Relaxed point defects in Ba4HfTi3O12 (I4mm)

Each is one defect in a periodic cell, named by the atoms that it adds and removes. Nearby atoms may have rearranged, and its site needn't be the most stable one. Unless it was free, the lattice is the bulk crystal's, which may come from another functional.

Cu in place of one Ti atom (Ba16CuHf4O48Ti11, charge -3), loosely relaxed in r2SCAN:
80
Lattice="-8.0614 8.0614 0 8.0614 8.0614 0 0 8.0614 -8.185" pbc="T T T"
Ba -1.969 10.146 -8.107
Ba 1.961 10.151 -8.107
O -4.049 12.091 -8.114
O 4.057 12.083 -8.103
Ba -6.062 14.112 -8.138
Ba -1.973 14.075 -8.107
Ba 1.965 14.072 -8.105
Ba 6.05 14.118 -8.145
O -4.036 16.111 -8.067
O 4.023 16.107 -8.068
Ba -1.999 18.159 -8.149
Ba 1.995 18.172 -8.136
O 0.003 20.127 -8.114
Ti -4.034 16.19 -6.215
Ti 4.027 16.193 -6.215
Hf -0.008 8.084 -6.089
O 2.074 8.051 -6.06
O 0.009 10.048 -6.117
O -6.046 12.076 -6.098
O -2.205 12.053 -6.092
Cu -0.052 12.126 -6.057
O 2.222 12.061 -6.093
Ti -4.037 12.186 -6.098
Ti 4.012 12.171 -6.097
O -4.058 14.101 -6.078
O 0.007 14.124 -6.114
O 4.07 14.082 -6.078
O -2.075 16.106 -6.062
Hf -0.006 16.1 -6.087
O 2.074 16.091 -6.06
O 5.988 16.093 -6.062
O -3.993 18.077 -6.079
O 4.001 18.061 -6.079
O 0.013 18.168 -6.121
O -1.952 20.137 -6.099
Ti -0.027 20.155 -6.089
O 0.015 22.112 -6.117
Ba 2.003 6.048 -4.066
Ba -2.011 6.053 -4.062
Ba -6.053 10.106 -4.078
Ba -1.973 10.147 -4.108
Ba 1.967 10.149 -4.103
Ba 6.053 10.092 -4.066
O -4.051 12.09 -4.067
O 4.058 12.083 -4.078
Ba -1.977 14.07 -4.099
Ba 1.972 14.069 -4.097
O 0.005 20.128 -4.119
O -4.037 8.046 -3.963
O -0.006 8.049 -3.996
O 4.027 8.046 -3.961
O -0.005 16.104 -3.994
O 0.001 12.043 -3.817
O -1.98 4.012 -2.058
O -0.008 6.024 -2.051
Ti -3.999 8.068 -2.118
Ti 4.06 8.068 -2.114
O 1.976 4.013 -2.045
Ti -0.006 4.125 -2
O -4.039 6.091 -1.978
O 4.02 6.091 -1.974
O -6.064 8.045 -1.985
O -2.039 8.041 -1.981
O 1.998 8.041 -1.982
O 6.023 8.044 -1.985
Ti 0.035 8.136 -1.997
O -4.04 10.014 -1.979
O -0.007 9.993 -1.97
O 4.023 10.014 -1.975
Hf -4.033 12.096 -2.003
O -1.983 12.075 -1.955
O 1.979 12.077 -1.965
Hf 4.029 12.096 -1.999
Ti -0.006 12.195 -1.997
O -0.008 14.096 -1.969
Ti 0.035 16.197 -2
O -0.007 18.063 -2.048
O 0.001 3.993 -0.196
O -0.006 8.039 -0.007
O -0.006 16.117 -0.008

Cu in place of one Ti atom (Ba16CuHf4O48Ti11, charge -1, atomic moments summing to 2 μB), loosely relaxed in r2SCAN:
80
Lattice="-8.0614 8.0614 0 8.0614 8.0614 0 0 8.0614 -8.185" pbc="T T T"
Ba -6.045 14.125 -8.163
Ba 6.048 14.127 -8.166
O -0.002 16.116 -8.182
Ba -2.004 18.149 -8.158
Ba 2.01 18.152 -8.154
O -0.002 24.164 -8.182
Ba -1.986 10.125 -8.137
Ba 1.983 10.125 -8.14
O -4.05 12.076 -8.091
O 4.052 12.078 -8.094
Ba -1.993 14.095 -8.14
Ba 1.987 14.098 -8.144
O -4.035 16.114 -8.062
O 4.027 16.113 -8.063
O 0.005 20.141 -8.063
Cu -0.044 12.091 -6.152
Ti -4.032 16.211 -6.216
Ti 4.031 16.205 -6.216
Ti -0.014 20.158 -6.191
O 0.006 5.991 -6.072
O 2.068 8.04 -6.062
Hf -0.002 8.083 -6.099
O -0.013 10.106 -6.098
O -6.036 12.076 -6.077
O -2.075 12.078 -6.093
O 2.098 12.075 -6.093
O 6.083 12.076 -6.074
Ti -4.037 12.181 -6.105
Ti 3.997 12.184 -6.103
O -4.047 14.055 -6.081
O -0.013 14.062 -6.096
O 4.047 14.064 -6.08
O -2.074 16.098 -6.063
Hf -0.003 16.096 -6.097
O 2.07 16.092 -6.063
O 5.99 16.095 -6.063
O -4.019 18.079 -6.081
O 4.021 18.079 -6.082
O 0.008 18.17 -6.073
Ba -2.01 6.055 -4.064
Ba 2.014 6.054 -4.064
Ba -6.053 10.102 -4.075
Ba -2.003 10.113 -4.097
Ba 2.001 10.11 -4.093
Ba 6.06 10.101 -4.072
O -4.034 12.077 -4.083
O 4.036 12.078 -4.08
Ba -2.01 14.101 -4.089
Ba 2.005 14.108 -4.082
O 0.002 4.021 -3.963
O -4.034 8.049 -3.966
O -0.003 8.057 -3.992
O 4.027 8.05 -3.967
O -0.004 12.079 -3.952
O -0.004 16.098 -3.991
Ti -4 8.069 -2.122
Ti 4.062 8.069 -2.124
Ti -0.002 12.178 -2.105
O -1.979 4.005 -1.995
O 1.97 4.005 -1.988
Ti -0.005 4.129 -2.048
O -0.004 6.011 -2.005
O -4.042 6.089 -1.979
O 4.026 6.089 -1.981
O -6.066 8.044 -1.987
O -2.031 8.047 -1.986
O 1.995 8.048 -1.987
O 6.03 8.043 -1.987
Ti 0.026 8.148 -2.013
O -4.037 10.011 -1.979
O -0.003 10.018 -1.988
O 4.022 10.011 -1.98
Hf -4.031 12.096 -2
O -1.962 12.06 -1.972
O 1.957 12.06 -1.974
Hf 4.028 12.095 -2.005
O -0.004 14.051 -1.986
Ti 0.026 16.207 -2.011
O -0.003 18.067 -1.999
O -0.004 4.026 -0.007

Cu in place of one Ti atom (Ba16CuHf4O48Ti11, charge +1, atomic moments summing to 2 μB), loosely relaxed in r2SCAN:
80
Lattice="-8.0614 8.0614 0 8.0614 8.0614 0 0 8.0614 -8.185" pbc="T T T"
O -0.009 8.063 -8.172
Ba -6.034 14.148 -8.173
Ba 6.062 14.158 -8.183
O -0.008 16.101 -8.17
Ba 2.025 18.14 -8.167
Ba -1.993 10.097 -8.121
O -4.058 12.089 -8.098
O 4.04 12.058 -8.082
Ba -1.983 14.121 -8.145
O -4.015 16.099 -8.052
O 4.047 16.133 -8.065
O 0.014 20.145 -8.093
O 0.524 12.088 -7.662
O 1.58 12.095 -6.618
Ti -4.033 16.211 -6.203
Ti 4.029 16.217 -6.205
Ti 0.116 20.163 -6.239
Hf -0.015 8.078 -6.091
O 2.059 8.061 -6.053
O 3.974 10.078 -6.088
O -6.054 12.082 -6.098
O -2.148 12.079 -6.093
Ti 4.258 12.137 -6.145
O 6.067 12.085 -6.088
Ti -4.014 12.208 -6.107
O 3.974 13.985 -6.088
O -4.056 14.087 -6.075
O 5.967 16.046 -6.053
Hf -0.011 16.106 -6.093
O 2.059 16.083 -6.055
O 4.014 18.067 -6.077
O 0.001 18.197 -6.085
O 0.006 22.097 -6.088
O -0.105 10.077 -5.974
O -0.11 14.1 -5.97
O -2.098 16.161 -6.047
Cu -0.222 12.098 -5.864
Ba -2.016 6.075 -4.06
Ba 2.041 6.088 -4.074
Ba -6.016 10.073 -4.094
Ba 1.982 10.09 -4.068
Ba 6.047 10.071 -4.06
O -4.061 12.087 -4.077
O 3.966 12.061 -4.123
Ba 2.002 14.122 -4.075
O 0.001 4.028 -4.04
O -4.035 8.032 -3.979
O -0.008 7.998 -3.967
O 4.025 8.074 -3.969
Ba -2.039 10.087 -4.043
Ba -2.039 14.143 -4.038
O -0.009 16.165 -3.963
O -0.003 12.083 -3.918
Ti 0.029 4.089 -2.248
Ti -3.992 8.052 -2.133
Ti 4.057 8.088 -2.118
Ti -0.004 12.206 -2.06
O 0.007 2.006 -1.963
O 1.951 3.987 -1.981
O 0.011 5.936 -1.961
O -4.027 6.083 -1.994
O 4.022 6.094 -1.973
O -2.029 8.028 -1.987
Ti 0.022 8.148 -2.017
O 2.006 8.069 -2.004
O 6.041 8.066 -1.987
O -4.034 10.001 -1.984
O -0.006 9.999 -1.985
O 4.034 10.019 -1.982
Hf -4.034 12.092 -2.009
O -1.965 12.07 -1.96
O 1.966 12.069 -1.97
Hf 4.03 12.092 -2.002
O -0.007 14.072 -1.978
O 1.998 16.095 -2.004
Ti 0.017 16.227 -2.018
O -1.922 3.992 -1.911
Ba 2.048 6.152 -0.013
Ba -6.009 9.983 -0.019
Ba -1.982 10.062 -0.003

Cu in place of one Ti atom (Ba16CuHf4O48Ti11, charge -2, atomic moments summing to 1 μB), loosely relaxed in r2SCAN:
80
Lattice="-8.0614 8.0614 0 8.0614 8.0614 0 0 8.0614 -8.185" pbc="T T T"
O -0.01 8.074 -8.182
O -0.01 16.083 -8.183
Ba -1.986 10.129 -8.138
Ba 1.973 10.133 -8.133
O -4.027 12.083 -8.11
O 4.04 12.079 -8.096
Ba -6.053 14.119 -8.141
Ba -1.995 14.091 -8.136
Ba 1.98 14.089 -8.133
Ba 6.051 14.115 -8.138
O -4.033 16.118 -8.061
O 4.029 16.105 -8.062
Ba -1.996 18.162 -8.137
Ba 1.998 18.162 -8.136
O 0.014 20.14 -8.087
Ti -4.031 16.203 -6.213
Ti 4.03 16.193 -6.213
O -2.069 8.04 -6.061
Hf -0.001 8.102 -6.098
O 2.069 8.066 -6.06
O -0.022 10.121 -6.1
O -6.02 12.075 -6.098
O -2.141 12.074 -6.099
Cu -0.048 12.091 -6.106
O 2.138 12.075 -6.098
Ti -4.032 12.185 -6.097
Ti 3.967 12.172 -6.097
O -0.023 14.049 -6.098
O -8.048 14.077 -6.097
O -4.052 14.086 -6.079
O 4.06 14.063 -6.078
O -2.071 16.094 -6.062
Hf 0 16.08 -6.096
O 2.071 16.069 -6.06
O -4.003 18.083 -6.079
O 0.013 18.147 -6.1
O 4.014 18.062 -6.08
O -1.968 20.139 -6.1
Ti -0.053 20.156 -6.095
Ba -2.007 6.043 -4.075
Ba 2.009 6.049 -4.068
Ba -6.054 10.102 -4.081
Ba -1.986 10.138 -4.086
Ba 1.979 10.137 -4.085
Ba 6.062 10.103 -4.083
O -4.025 12.082 -4.074
O 4.041 12.078 -4.087
Ba -1.994 14.078 -4.079
Ba 1.985 14.078 -4.076
O 0.017 20.14 -4.115
O -4.03 8.044 -3.963
O -0.008 8.072 -3.996
O 4.033 8.052 -3.963
O -0.008 16.082 -3.994
O 0 12.07 -3.829
O -1.977 4.008 -2.062
O -0.008 6.019 -2.056
Ti -3.998 8.069 -2.119
Ti 4.062 8.068 -2.118
O 1.978 4.008 -2.048
Ti -0.001 4.124 -2.002
O -4.035 6.091 -1.983
O 4.026 6.091 -1.97
O -6.062 8.045 -1.984
O -2.032 8.043 -1.985
O 2 8.042 -1.983
O 6.03 8.046 -1.987
Ti 0.034 8.139 -2.006
O -4.036 10.013 -1.973
O -0.008 9.997 -1.956
O 4.027 10.013 -1.982
Hf -4.031 12.097 -2.001
O 1.977 12.07 -1.956
Hf 4.029 12.097 -2.003
Ti -0.001 12.19 -2.005
Ti 0.034 16.198 -2.008
O -0.008 18.063 -2.05
O -1.976 12.069 -1.944
O -0.009 14.085 -1.95
O 0 4.015 -0.178

Cu in place of one Ti atom (Ba16CuHf4O48Ti11, atomic moments summing to 1 μB), loosely relaxed in r2SCAN:
80
Lattice="-8.0614 8.0614 0 8.0614 8.0614 0 0 8.0614 -8.185" pbc="T T T"
O -0.008 8.066 -8.165
Ba -6.041 14.154 -8.166
Ba 6.038 14.151 -8.168
O -0.009 16.1 -8.165
Ba -2.012 18.138 -8.157
Ba 2.012 18.136 -8.156
Ba -1.987 10.128 -8.143
Ba 1.98 10.131 -8.142
O -4.038 12.078 -8.068
O 4.013 12.079 -8.07
Ba -1.997 14.098 -8.141
Ba 1.99 14.098 -8.139
O -4.041 16.119 -8.044
O 4.023 16.116 -8.046
O -0.008 20.151 -8.009
Cu -0.02 12.097 -6.153
Ti -4.038 16.222 -6.204
Ti 4.028 16.216 -6.205
Ti 0.032 20.175 -6.157
O -0.007 6.012 -6.068
O 2.062 8.049 -6.051
O -2.071 8.051 -6.053
Hf -0.004 8.093 -6.092
O -4.042 10.031 -6.073
O 4.019 10.035 -6.074
O -0.007 10.168 -6.101
O -6.049 12.084 -6.065
O -2.001 12.083 -6.092
O 1.921 12.087 -6.094
O 6.001 12.083 -6.067
Ti -4.05 12.181 -6.1
Ti 4.086 12.178 -6.1
O -4.047 14.041 -6.073
O -0.01 14.011 -6.099
O 4.023 14.045 -6.073
O -2.075 16.092 -6.053
Hf -0.003 16.109 -6.092
O 2.063 16.093 -6.051
O -0.01 18.166 -6.063
Ba -6.048 10.09 -4.051
Ba -1.999 10.131 -4.079
Ba 1.993 10.13 -4.079
Ba 6.051 10.092 -4.052
O -4.019 12.078 -4.085
O 3.993 12.078 -4.084
Ba -2.007 14.092 -4.075
Ba 2.003 14.094 -4.075
O -0.007 4.027 -4.002
Ba -2.019 6.073 -4.044
Ba 2.02 6.075 -4.042
O -4.037 8.052 -3.961
O -0.008 8.084 -3.993
O 4.024 8.055 -3.962
O -0.007 16.082 -3.991
O -0.01 12.084 -3.884
Ti -0.003 4.13 -2.067
Ti -4.003 8.075 -2.116
Ti 4.06 8.075 -2.116
Ti -0.005 12.184 -2.068
O -1.981 4.01 -2.014
O 1.968 4.009 -2.016
O -0.009 6.009 -2.027
O -4.045 6.092 -1.971
O 4.019 6.092 -1.972
O -6.068 8.048 -1.982
O 6.025 8.048 -1.983
O -2.033 8.05 -1.98
O 1.989 8.051 -1.98
Ti 0.03 8.154 -2.004
O -4.041 10.018 -1.97
O -0.008 10.02 -1.953
O 4.017 10.018 -1.972
Hf -4.033 12.1 -1.997
Hf 4.018 12.1 -1.998
Ti 0.032 16.201 -2.005
O -0.009 18.067 -2.019
O -1.972 12.068 -1.93
O 1.957 12.068 -1.928
O -0.009 14.066 -1.949
O -0.013 4.027 -0.055

Cu in place of one Ti atom (Ba16CuHf4O48Ti11, charge +3), loosely relaxed in r2SCAN:
80
Lattice="-8.0614 8.0614 0 8.0614 8.0614 0 0 8.0614 -8.185" pbc="T T T"
O -0.009 8.073 -8.172
Ba -6.024 14.162 -8.181
O -0.008 16.093 -8.168
Ba 2.026 18.127 -8.174
Ba -2.009 10.088 -8.126
O -4.033 12.077 -8.08
O 4.015 12.057 -8.063
Ba -2.011 14.125 -8.144
O 4.045 16.138 -8.057
O 0.014 20.156 -8.104
O -4.017 16.099 -8.044
O 0.529 12.093 -7.607
O 1.542 12.093 -6.595
Ti -4.034 16.223 -6.197
Ti 4.028 16.221 -6.201
Ti 0.073 20.166 -6.232
Hf -0.013 8.067 -6.092
O 2.054 8.07 -6.056
O -4.041 10.025 -6.072
O 3.989 10.078 -6.089
O -6.028 12.089 -6.105
O -2.038 12.085 -6.117
Ti 4.283 12.144 -6.127
Ti -4.109 12.191 -6.092
O 3.988 13.981 -6.089
O -4.049 14.054 -6.071
O -2.091 16.143 -6.05
Hf -0.012 16.12 -6.094
O 2.055 16.078 -6.057
O 5.972 16.065 -6.053
O 0.015 18.194 -6.102
O -1.958 20.152 -6.096
O 0.017 22.111 -6.109
O -0.114 10.122 -5.963
O -0.113 14.058 -5.953
Cu -0.216 12.094 -5.85
O 0.019 4.032 -4.074
Ba -2.027 6.087 -4.052
Ba 2.044 6.104 -4.061
Ba -6.019 10.054 -4.079
Ba 1.994 10.077 -4.055
Ba 6.041 10.063 -4.058
O -4.061 12.078 -4.082
O 3.978 12.06 -4.128
Ba 2.014 14.129 -4.058
O -4.033 8.036 -3.978
O -0.01 8.011 -3.978
O 4.028 8.073 -3.973
Ba -2.049 10.081 -4.039
O 0.037 12.084 -3.983
Ba -2.057 14.138 -4.035
O -0.01 16.152 -3.975
Ti 0.017 4.093 -2.275
Ti -3.999 8.049 -2.135
Ti 4.054 8.088 -2.124
O 0.004 2.006 -1.978
O 0.012 5.936 -1.971
O -4.027 6.081 -1.993
O 4.019 6.093 -1.973
O -2.023 8.031 -1.989
Ti 0.007 8.146 -2.016
O 2.005 8.073 -2.007
O 6.045 8.065 -1.991
O -4.037 10.002 -1.98
O -0.01 10.01 -1.99
O 4.036 10.02 -1.986
Hf -4.045 12.092 -1.997
O -1.964 12.067 -1.968
O 1.955 12.064 -1.978
Hf 4.039 12.092 -2.01
Ti -0.016 12.196 -2.007
O -0.011 14.049 -1.984
O 1.996 16.093 -2.007
Ti 0.003 16.234 -2.019
O -1.919 3.993 -1.926
O 1.936 3.984 -1.95
Ba 6.043 6.114 -0.005
Ba 2.066 6.18 -0.027
Ba -5.996 9.958 -0.03
Ba -1.998 10.047 -0.006

Cu in place of one Ti atom (Ba16CuHf4O48Ti11, charge +2, atomic moments summing to 0.9 μB), loosely relaxed in r2SCAN:
80
Lattice="-8.0614 8.0614 0 8.0614 8.0614 0 0 8.0614 -8.185" pbc="T T T"
O -0.038 8.08 -8.153
Ba 1.989 14.13 -8.158
O -0.031 16.094 -8.154
Ba -2.047 10.108 -8.142
O 4.099 12.075 -8.078
Ba -2.055 14.113 -8.14
Ba -6.054 14.167 -8.117
Ba 6.03 14.17 -8.133
Ba -2.028 18.109 -8.129
Ba 2.011 18.111 -8.114
O 3.948 20.147 -8.104
O -0.006 20.161 -8.116
O -4.059 16.118 -8.046
O 3.998 16.103 -8.045
O 2.226 11.953 -6.385
Ti -4.059 16.203 -6.195
Ti 4.003 16.204 -6.191
O 0 6.022 -6.072
Hf -0.039 8.09 -6.069
O 2.028 8.114 -6.051
O 4.047 10.043 -6.059
O -6.062 12.089 -6.088
O -2.168 12.074 -6.092
Cu -0.354 12.083 -6.072
Ti -4.104 12.194 -6.071
Ti 4.284 12.177 -6.055
O 4.037 14.023 -6.058
O -4.1 14.082 -6.067
Hf -0.033 16.102 -6.068
O 3.958 18.064 -6.065
O 0.001 18.154 -6.079
O -1.946 20.148 -6.074
O -0.159 10.198 -5.998
O -0.182 13.973 -6.009
O 2.026 16.021 -6.042
O -2.108 16.111 -6.044
O 5.952 16.09 -6.044
Ti 0.063 20.165 -5.943
O 1.342 12.171 -5.426
O -4.076 12.085 -4.085
O 3.995 12.072 -4.122
O 0.01 20.152 -4.12
Ba -2.01 6.083 -3.994
Ba 1.999 6.077 -4.005
O -0.033 8.075 -3.966
Ba -2.1 10.048 -4.035
Ba 2.052 9.971 -3.97
Ba -6.058 10.08 -4.025
Ba 6.045 10.071 -4.011
Ba -2.089 14.151 -4.016
O -0.037 16.093 -3.972
O 4.008 8.042 -3.925
O -4.043 8.062 -3.928
Ba 2.052 14.245 -3.929
Ti -4.004 8.074 -2.064
Ti 4.056 8.058 -2.06
O -1.925 12.055 -2.117
O 1.885 12.056 -2.114
O 6.051 12.081 -2.053
O 1.962 4.017 -2.019
O -0.026 6.035 -2.019
O -4.071 6.091 -1.961
O 1.964 8.049 -1.952
O 6.009 8.043 -1.955
O -6.097 8.053 -1.957
O -2.052 8.054 -1.952
Ti -0.001 8.127 -1.988
O 3.996 10.011 -1.959
O -0.023 10.063 -2.011
Hf -4.043 12.093 -1.975
Hf 3.993 12.091 -1.992
O -0.026 14.003 -2.026
Ti -0.011 16.213 -2
O -0.033 18.069 -2.028
Ti -0.025 4.129 -1.915
O 4.013 6.089 -1.942
O -4.052 10.013 -1.949
Ti -0.016 12.14 -1.719
O -0.025 4.021 -0.127
Ba -6.093 10.045 -0.032

One O vacancy (Ba16Hf4O47Ti12, charge +2), relaxed in HSE06:
79
Lattice="-8.0614 8.0614 0 8.0614 8.0614 0 0 8.0614 -8.185" pbc="T T T"
Ba 6.037 14.148 -8.163
Ba -6.003 14.16 -8.157
Ba 2.055 14.151 -8.16
O -0.017 16.1 -8.178
Ba -1.997 18.149 -8.166
Ba 2.039 18.135 -8.162
Ba 6.016 18.102 -8.161
O -4.035 12.072 -8.071
O 4.01 12.074 -8.082
Ba -5.994 18.127 -8.134
O -0.005 20.149 -8.139
O -4.035 16.12 -8.048
O 4.016 16.11 -8.05
O -0.047 10.174 -6.178
O 1.856 12.078 -6.161
O -0.049 13.995 -6.158
Ti -4.021 16.237 -6.21
Ti 4.029 16.219 -6.212
Ti 0.124 20.168 -6.223
O 2.062 8.045 -6.067
Hf -0.007 8.073 -6.112
O 4.014 10.013 -6.079
O -2.025 12.077 -6.143
O 5.969 12.084 -6.109
Ti -3.901 12.196 -6.127
Ti 4.15 12.194 -6.125
O -4.026 14.021 -6.082
O 4.011 14.028 -6.077
O -2.082 16.097 -6.06
Hf -0.006 16.119 -6.112
O 2.058 16.082 -6.058
O 5.98 16.092 -6.067
O 4.022 18.062 -6.084
O -0.021 18.19 -6.102
O 1.934 20.144 -6.12
O -0.019 22.105 -6.115
Ti 0.06 12.098 -5.791
Ba -2.025 6.092 -4.092
Ba 2.064 6.095 -4.089
Ba -5.999 10.069 -4.108
O -4.049 12.07 -4.091
O 4.023 12.072 -4.078
O 8.049 12.1 -4.092
Ba -2.023 18.134 -4.104
O -0.015 8.046 -3.999
O 4.026 8.049 -3.961
O -4.037 8.054 -3.955
Ba -2.024 10.069 -4.045
Ba 2.066 10.064 -4.045
O 0.009 12.082 -4.002
Ba -2.026 14.15 -4.032
Ba 2.075 14.154 -4.037
O -0.017 16.11 -3.979
Ti 0.003 4.094 -2.313
Ti -3.923 8.074 -2.122
Ti 4.127 8.069 -2.124
O -0.011 2.004 -1.964
O -4.047 6.09 -1.975
O 3.999 6.088 -1.985
O -2.082 8.047 -1.995
O 1.941 8.04 -1.993
O 5.975 8.049 -1.989
Ti 0.101 8.175 -2.019
O -4.052 10.009 -1.98
O -0.006 9.995 -1.994
O 4.006 10.01 -1.978
Hf -4.04 12.093 -2.007
O -1.962 12.065 -1.99
O 1.951 12.068 -1.98
Hf 4.04 12.093 -2.006
O -0.008 14.02 -1.983
O 1.93 16.124 -1.988
Ti 0.101 16.261 -2.013
O -1.915 3.977 -1.914
O 1.901 3.976 -1.921
O -0.013 5.895 -1.945
Ti 0.009 12.216 -1.915
Ba -2.032 6.11 -0.003
O 8.043 8.059 -0.005

One O vacancy (Ba16Hf4O47Ti12, charge +1, atomic moments summing to 0.9 μB), loosely relaxed in HSE06:
79
Lattice="-8.0614 8.0614 0 8.0614 8.0614 0 0 8.0614 -8.185" pbc="T T T"
Ba -6.025 14.138 -8.154
Ba -2.048 14.147 -8.162
Ba 2.047 14.141 -8.152
Ba 6.046 14.144 -8.163
O -0.018 16.108 -8.181
Ba -1.997 18.154 -8.167
Ba 2.031 18.16 -8.154
Ba 2.064 10.072 -8.124
O -4.013 12.079 -8.1
O 4.016 12.074 -8.089
O 4.015 16.106 -8.053
Ba 6.002 18.116 -8.141
O -4.039 16.117 -8.049
O -0.035 10.146 -6.171
O -1.953 12.073 -6.175
O 1.847 12.079 -6.196
O -0.038 14.02 -6.152
Ti -4.023 16.226 -6.211
Ti 4.029 16.212 -6.215
Ti 0.037 20.161 -6.162
Hf -0.004 8.064 -6.109
O 4.012 10.011 -6.08
O -5.925 12.076 -6.119
O 5.953 12.083 -6.114
Ti -4.049 12.208 -6.125
Ti 4.124 12.187 -6.124
O -4.011 14.049 -6.081
O 4.008 14.033 -6.077
O -5.996 16.099 -6.066
O -2.081 16.106 -6.059
Hf -0.002 16.116 -6.112
O 2.061 16.089 -6.058
O 5.982 16.08 -6.065
O 4.044 18.046 -6.081
O 0.004 18.176 -6.107
O 0.005 22.119 -6.117
Ti -0.001 12.095 -5.811
O 0.015 4.035 -4.055
Ba -2.02 6.083 -4.083
Ba 2.051 6.091 -4.086
Ba -5.996 10.073 -4.112
Ba -2.036 10.087 -4.059
Ba 2.052 10.085 -4.06
Ba 6.034 10.071 -4.095
O -4.022 12.076 -4.078
O 4.019 12.074 -4.088
O -4.037 8.044 -3.956
O -0.017 8.04 -3.995
O 4.022 8.053 -3.961
O -0.004 12.079 -4.035
Ba -2.036 14.126 -4.041
Ba 2.051 14.131 -4.046
O -0.02 16.125 -3.98
Ti 0.004 4.082 -2.287
Ti -3.918 8.069 -2.123
Ti 4.129 8.068 -2.123
O -4.046 6.091 -1.985
O 3.993 6.09 -1.981
O -2.075 8.042 -1.993
O 1.945 8.043 -1.995
O 5.975 8.052 -1.991
Ti 0.103 8.175 -2.012
O -4.053 10.005 -1.98
O -0.008 9.996 -2.011
O 4.005 10.008 -1.984
Hf -4.035 12.092 -2.003
O -1.976 12.069 -2.008
O 1.964 12.072 -2.013
Hf 4.033 12.092 -2.004
O -0.013 14.057 -2.004
O 1.937 16.125 -1.989
Ti 0.106 16.239 -2.01
O -0.012 2.006 -1.949
O -1.921 3.974 -1.924
O 1.908 3.974 -1.915
O -0.013 5.894 -1.921
Ti 0.005 12.221 -1.888
O 0.01 12.089 -0.054
O 8.045 8.057 -0.007

One interstitial He atom (Ba16HeHf4O48Ti12), relaxed in r2SCAN with the lattice free:
81
Lattice="8.1285 8.1285 0 8.1359 -8.1359 -0.0166 -8.1238 -0.0048 -8.1518" pbc="T T T"
Ba 6.115 2.013 -8.15
O -0.006 -4.048 -8.065
O 4.03 -4.03 -8.07
Ba -2.001 -2.053 -8.146
O 4.048 0.006 -8.065
Ba -6.08 2.018 -8.136
Ba -2.011 2.011 -8.137
Ba 2.053 2.001 -8.146
O 4.04 4.088 -8.057
Ba -2.018 6.08 -8.136
Ba 2.045 6.084 -8.116
O -4.078 0.022 -8.042
O -0.022 4.078 -8.042
Ti 0.117 -4.068 -6.219
Ti -4.054 -0.098 -6.199
Ti 4.068 -0.117 -6.219
Ti 0.098 4.054 -6.199
O 2.076 -8.096 -6.073
O 4.064 -6.018 -6.083
Ti 4.172 -4.172 -6.107
O 1.94 -4.143 -6.079
O 6.018 -4.064 -6.083
O -0.092 -2.087 -6.059
O 8.096 -2.076 -6.073
He 2.048 -2.048 -6.118
O -4.086 -1.943 -6.072
O 4.143 -1.94 -6.079
O -2.104 0.039 -6.06
Hf 0.012 -0.012 -6.089
Hf 8.119 0.009 -6.1
O 2.087 0.092 -6.059
O 6.027 0.054 -6.068
O -0.039 2.104 -6.06
O 4.055 2.119 -6.075
O 8.074 2.101 -6.068
Ti 4.175 3.954 -6.099
O 1.943 4.086 -6.072
O 6.009 4.074 -6.075
Ba 2.055 -6.107 -4.089
O 4.028 -4.028 -4.093
Ba 6.107 -2.055 -4.089
Ba -2.021 2.021 -4.078
Ba 2.057 2.013 -4.075
Ba 6.106 2.023 -4.085
O 4.037 4.092 -4.091
Ba 2.045 6.083 -4.101
Ba 6.115 6.072 -4.075
O 8.104 -4.058 -3.986
O -0.024 0.024 -3.975
O 8.092 0.037 -3.991
O 12.186 0.025 -3.986
Ba 2.033 -2.033 -3.87
O 4.047 0.016 -3.944
O 8.112 4.081 -3.944
Ti 8.123 -4.183 -2.149
Ti 4.183 0.008 -2.111
Ti 12.312 0.005 -2.149
Ti 8.12 3.945 -2.111
O 8.104 -6.022 -2.015
Hf 4.068 -4.068 -2.009
O 6.14 -4.036 -1.993
O 10.089 -4.042 -2.02
O 4.035 -1.957 -1.966
O 12.17 -1.961 -2.02
O -0.024 -1.937 -1.979
O 8.105 -1.941 -2.023
Ti 0.086 -0.086 -2.001
Ti 8.215 -0.086 -2.047
O 1.937 0.024 -1.979
O 6.026 0.027 -1.995
O 10.07 0.023 -2.023
O 14.151 0.024 -2.015
O 4.034 1.994 -1.974
O 12.165 1.989 -1.993
O 8.101 2.103 -1.995
Hf 4.066 4.062 -2.019
O 6.134 4.094 -1.974
O 10.086 4.093 -1.966
Ba 10.156 -2.028 -0.213
O 8.09 -8.09 -0.027
O 8.106 0.022 -0.019
